Relaxed point defects in MgHgSi2As4 (I-4)

Each is one defect in a periodic cell, named by the atoms that it adds and removes. Nearby atoms may have rearranged, and its site needn't be the most stable one. Unless it was free, the lattice is the bulk crystal's, which may come from another functional.

One interstitial N atom (As24Hg6Mg6NSi12, atomic moments summing to 0.5 μB), loosely relaxed in r2SCAN:
49
Lattice="-8.8508 2.9503 -5.4391 -2.9503 8.8508 5.4391 2.9503 8.8508 -5.4391" pbc="T T T"
Mg -5.909 11.657 -10.756
Hg -5.774 8.828 -8.119
Si -2.938 11.758 -8.078
Hg -5.861 14.673 -8.061
As -7.304 7.081 -6.768
As -4.451 10.591 -6.68
As -7.572 13.239 -6.648
Mg -8.728 8.889 -5.621
Mg -2.944 8.8 -5.479
Si -5.885 5.844 -5.382
Si -6.024 11.882 -5.43
Si -5.839 17.67 -5.387
Mg -2.912 14.786 -5.299
As -1.158 10.236 -4.181
As -4.657 7.41 -4.085
As -7.197 10.317 -4.089
As -4.707 13.297 -4.109
As -7.106 16.148 -4.093
As -7.129 4.328 -4.047
As 1.22 7.355 -3.922
Hg -3.059 11.522 -2.99
Si -5.914 8.87 -2.708
Hg -8.883 11.819 -2.665
Si 0.013 8.899 -2.644
Si -5.895 14.693 -2.628
Hg -2.896 17.548 -2.596
Hg -3.112 5.982 -2.5
As -1.776 13.868 -2.235
As -7.295 7.576 -1.286
As -1.461 7.667 -1.304
As -10.315 10.043 -1.273
As -4.481 10.156 -1.291
As -1.394 1.578 -1.244
As -4.48 4.167 -1.188
As -7.325 13.422 -1.233
As -4.381 15.839 -1.175
N -1.691 13.681 -0.405
Si -2.855 2.934 -0.009
Si -2.913 8.948 -0.008
Mg -0.344 12.234 0.046
Mg -5.88 11.793 0.171
Si -2.961 14.562 0.336
As -1.439 4.397 1.18
As -4.041 7.383 1.307
As -1.666 10.412 1.352
As -7.558 10.269 1.47
As -4.318 13.224 1.667
Si -2.653 5.879 2.51
Si -2.944 11.728 2.824

One interstitial Co atom (As24CoHg6Mg6Si12, charge +3, atomic moments summing to 1.9 μB), loosely relaxed in r2SCAN:
49
Lattice="-8.8508 2.9503 -5.4391 -2.9503 8.8508 5.4391 2.9503 8.8508 -5.4391" pbc="T T T"
Mg -5.894 11.771 -10.843
Hg -5.872 8.862 -8.211
Hg -5.94 14.738 -8.148
As -7.414 7.229 -6.8
As -4.406 10.55 -6.817
As -7.403 13.021 -6.774
Si -6.019 5.924 -5.466
Mg -2.942 8.927 -5.502
Si -5.885 11.788 -5.479
Mg -8.835 14.712 -5.46
Si -0.013 11.769 -5.384
Mg -2.955 14.748 -5.434
Mg -8.811 8.823 -5.337
Co -2.847 6.025 -4.984
As -4.682 7.374 -4.176
As -4.619 13.255 -4.151
As -7.161 16.193 -4.163
As -7.176 4.401 -4.105
As 1.244 7.367 -4.12
As -7.043 10.273 -4.063
As -1.259 10.256 -4.092
Hg -8.936 11.603 -2.862
Si -5.887 14.732 -2.877
Si -5.915 2.95 -2.756
Si 0.015 8.821 -2.739
Hg -2.941 11.784 -2.75
Si 0.008 14.726 -2.703
Si -5.821 8.829 -2.634
Hg -2.891 5.859 -2.263
As -7.332 7.556 -1.354
As -1.416 13.429 -1.368
As -4.492 4.131 -1.27
As -10.366 10.078 -1.287
As -4.365 10.091 -1.293
As -4.481 15.886 -1.312
As -1.435 1.699 -1.246
As -1.359 7.632 -1.222
As -7.204 13.673 -1.196
Si -8.833 8.806 -0.045
Mg -5.911 11.698 -0.022
Si -2.859 14.677 -0.031
Si -2.922 8.849 0.085
As -1.715 4.438 1.343
As -7.645 10.327 1.318
As -4.163 13.191 1.264
As -4.209 7.318 1.36
As -1.671 10.394 1.395
Hg -5.771 9.05 2.566
Si -2.957 11.791 2.808

One interstitial Co atom (As24CoHg6Mg6Si12, charge +1, atomic moments summing to 1.8 μB), loosely relaxed in r2SCAN:
49
Lattice="-8.8508 2.9503 -5.4391 -2.9503 8.8508 5.4391 2.9503 8.8508 -5.4391" pbc="T T T"
Hg -5.878 8.929 -8.177
As -7.344 7.198 -6.781
As -4.38 10.575 -6.752
As -7.373 13.08 -6.771
Si -5.878 5.919 -5.461
Si -5.923 17.606 -5.488
Mg -8.815 8.85 -5.433
Mg -2.928 8.868 -5.449
Si -5.906 11.805 -5.442
Si 0.015 11.76 -5.428
Mg -8.836 14.75 -5.435
Mg -3.016 14.776 -5.39
As -7.19 4.434 -4.183
As -4.641 7.422 -4.123
As 1.259 7.431 -4.124
As -7.142 10.31 -4.097
As -1.25 10.301 -4.088
As -4.657 13.283 -4.093
As -7.154 16.192 -4.08
Hg -8.86 5.91 -2.772
Hg -2.861 6.019 -2.783
Hg -2.939 17.55 -2.845
Si -5.972 3.014 -2.732
Si -5.882 8.865 -2.729
Si 0.029 8.876 -2.717
Hg -8.83 11.82 -2.697
Hg -2.944 11.818 -2.693
Si -5.891 14.741 -2.72
Co -3.589 2.393 -2.345
As -1.412 1.728 -1.368
As -7.332 7.577 -1.373
As -10.323 10.073 -1.355
As -4.428 4.322 -1.338
As -1.39 7.623 -1.31
As -4.434 10.107 -1.321
As -7.324 13.503 -1.317
As -1.424 13.499 -1.332
As -4.448 16.007 -1.327
Si -2.917 8.872 -0.022
Mg -5.845 11.833 -0.003
Si -2.916 14.771 -0.027
As -7.715 10.438 1.194
As -1.698 4.464 1.294
As -4.147 7.315 1.267
As -1.68 10.356 1.341
As -4.159 13.281 1.321
Si -2.935 5.88 2.704
Si -2.883 11.857 2.702
Mg -2.948 8.805 5.382

One interstitial Co atom (As24CoHg6Mg6Si12, charge -1), loosely relaxed in r2SCAN:
49
Lattice="-8.8508 2.9503 -5.4391 -2.9503 8.8508 5.4391 2.9503 8.8508 -5.4391" pbc="T T T"
Mg -5.891 11.751 -10.827
Hg -5.874 8.737 -8.078
As -4.392 10.541 -6.781
As -7.393 13.121 -6.743
As -7.467 7.071 -6.649
Si -5.813 5.911 -5.471
Si -5.889 11.815 -5.468
Si -5.887 17.661 -5.451
Mg -2.918 8.853 -5.45
As -7.09 4.387 -4.146
As -4.569 7.364 -4.095
As -7.111 10.283 -4.14
As -1.213 10.316 -4.136
As -4.608 13.301 -4.144
As -7.101 16.161 -4.091
As 1.24 7.387 -4.019
Co 0.369 5.225 -3.283
Hg -2.742 5.831 -2.797
Hg -8.823 5.888 -2.783
Si -5.858 8.815 -2.768
Hg -8.861 11.743 -2.768
Hg -2.902 11.824 -2.758
Si -5.872 2.933 -2.74
Si 0.02 8.905 -2.706
Si -5.827 14.736 -2.723
Hg -2.897 17.692 -2.606
As -4.391 4.201 -1.381
As -7.321 7.585 -1.366
As -1.45 7.638 -1.352
As -4.432 10.111 -1.386
As -7.344 13.491 -1.407
As -1.398 13.503 -1.382
As -1.372 1.7 -1.326
As -10.342 10.078 -1.325
As -4.398 15.972 -1.281
Mg 0.011 5.955 -0.081
Mg -6.071 11.655 -0.141
Si -2.914 2.94 -0.049
Mg -5.849 5.89 -0.048
Si -2.962 8.862 -0.017
Si -2.901 14.661 0.018
Mg -0.035 11.844 0.052
As -4.319 13.054 1.091
As -1.657 4.464 1.265
As -4.192 7.35 1.317
As -1.692 10.32 1.324
As -7.6 10.273 1.365
Si -2.928 11.844 2.635
Si -2.918 5.887 2.659

One interstitial Co atom (As24CoHg6Mg6Si12, atomic moments summing to 1.1 μB), loosely relaxed in r2SCAN:
49
Lattice="-8.8508 2.9503 -5.4391 -2.9503 8.8508 5.4391 2.9503 8.8508 -5.4391" pbc="T T T"
Hg -5.819 8.833 -8.08
As -7.372 13.096 -6.767
As -7.398 7.094 -6.701
As -4.359 10.565 -6.748
Mg -8.825 8.875 -5.467
Si -5.889 11.814 -5.455
Si -5.894 17.662 -5.458
Si -5.815 5.876 -5.442
Mg -2.92 8.849 -5.427
Mg -8.816 20.597 -5.4
As -7.105 4.384 -4.126
As -4.582 7.358 -4.095
As 1.224 7.391 -4.07
As -7.108 10.286 -4.126
As -1.222 10.318 -4.121
As -4.626 13.319 -4.14
As -7.137 16.173 -4.11
Co 0.352 5.211 -3.286
Hg -8.817 5.912 -2.765
Hg -2.741 5.854 -2.794
Si -5.863 8.812 -2.756
Hg -8.862 11.762 -2.765
Hg -2.929 11.833 -2.758
Si -5.859 2.944 -2.736
Si 0.019 8.898 -2.712
Si -5.856 14.754 -2.729
Hg -2.891 17.697 -2.651
As -4.374 4.212 -1.386
As -4.416 10.093 -1.389
As -7.344 13.492 -1.397
As -1.403 13.491 -1.378
As -1.394 1.676 -1.295
As -7.316 7.581 -1.348
As -1.421 7.622 -1.334
As -10.332 10.084 -1.336
As -4.418 16.007 -1.315
Mg -6.086 11.619 -0.172
Si -2.925 2.941 -0.033
Mg -5.848 5.88 -0.047
Si -2.957 8.848 -0.014
Mg -0.011 11.803 0.008
Si -2.937 14.675 -0.045
As -4.325 13.045 1.077
As -1.671 4.453 1.287
As -4.19 7.342 1.316
As -1.696 10.334 1.321
As -7.611 10.274 1.361
Si -2.919 5.893 2.674
Si -2.946 11.799 2.694

One interstitial Co atom (As24CoHg6Mg6Si12, charge +2, atomic moments summing to 2.6 μB), loosely relaxed in r2SCAN:
49
Lattice="-8.8508 2.9503 -5.4391 -2.9503 8.8508 5.4391 2.9503 8.8508 -5.4391" pbc="T T T"
Mg -5.895 11.756 -10.835
Hg -5.873 8.84 -8.211
Hg -5.916 14.744 -8.122
As -7.411 7.197 -6.785
As -4.413 10.552 -6.814
As -7.406 13.019 -6.763
Si -5.994 5.892 -5.461
Mg -2.947 8.917 -5.5
Si -5.887 11.788 -5.458
Si -0.007 11.778 -5.377
Mg -2.954 14.749 -5.416
Mg -8.823 8.824 -5.344
Co -2.817 6.01 -5.086
As -4.67 7.351 -4.158
As -7.16 16.176 -4.152
As -7.177 4.394 -4.099
As 1.235 7.369 -4.103
As -7.067 10.265 -4.084
As -1.264 10.262 -4.087
As -4.643 13.277 -4.119
Hg -8.849 11.684 -2.774
Si -5.898 14.749 -2.802
Si -5.908 2.95 -2.747
Si -5.818 8.845 -2.67
Si 0.002 8.82 -2.721
Hg -2.926 11.821 -2.736
Si 0.016 14.739 -2.696
Hg -2.89 5.835 -2.366
As -4.403 15.982 -1.382
As -4.485 4.142 -1.264
As -7.314 7.576 -1.345
As -10.338 10.084 -1.293
As -4.362 10.087 -1.316
As -1.425 13.476 -1.334
As -7.315 13.567 -1.291
As -1.428 1.701 -1.24
As -1.388 7.607 -1.235
Mg -5.937 11.693 -0.076
Si -8.832 8.808 -0.022
Mg -0.007 11.768 -0.013
Si -2.908 14.714 -0.017
Si -2.934 8.835 0.073
As -4.184 13.158 1.247
As -7.625 10.337 1.317
As -1.704 4.439 1.363
As -4.205 7.322 1.367
As -1.679 10.365 1.389
Hg -5.772 9.034 2.605
Si -2.952 11.777 2.792

One interstitial Co atom (As24CoHg6Mg6Si12, charge +4, atomic moments summing to 1.4 μB), loosely relaxed in r2SCAN:
49
Lattice="-8.8508 2.9503 -5.4391 -2.9503 8.8508 5.4391 2.9503 8.8508 -5.4391" pbc="T T T"
Mg -5.888 11.773 -10.848
Hg -5.842 8.851 -8.202
Hg -5.943 14.756 -8.181
As -7.453 7.251 -6.845
As -4.422 10.592 -6.848
As -7.401 13.053 -6.772
Si -6.027 5.944 -5.516
Mg -2.971 8.927 -5.514
Si -5.901 11.812 -5.474
Si -0.017 11.779 -5.387
Mg -8.816 8.829 -5.328
Co -2.884 6.011 -5.024
As -4.68 7.359 -4.197
As -4.615 13.273 -4.153
As -7.153 16.212 -4.185
As -7.186 4.431 -4.137
As 1.214 7.408 -4.104
As -1.256 10.25 -4.079
As -7.047 10.284 -4.068
Hg -8.938 11.632 -2.86
Si -5.89 14.751 -2.897
Si -5.91 2.988 -2.782
Si -5.828 8.827 -2.655
Si -0.011 8.83 -2.675
Hg -2.977 11.811 -2.706
Si 0.005 14.743 -2.719
Hg -2.904 5.847 -2.314
As -7.34 7.565 -1.373
As -1.414 13.461 -1.364
As -1.458 1.689 -1.251
As -4.5 4.142 -1.268
As -10.369 10.09 -1.302
As -4.367 10.077 -1.309
As -7.234 13.679 -1.256
As -4.496 15.914 -1.326
As -1.391 7.604 -1.214
Si -8.83 8.828 -0.071
Mg -5.939 11.714 -0.091
Mg -5.907 5.919 -0.009
Mg -0.006 11.774 -0.016
Si -2.896 14.704 -0.034
Si -2.924 8.846 0.084
As -4.208 13.204 1.227
As -1.725 4.45 1.34
As -7.648 10.357 1.295
As -4.219 7.33 1.362
As -1.695 10.407 1.392
Hg -5.803 9.049 2.549
Si -3.004 11.795 2.785
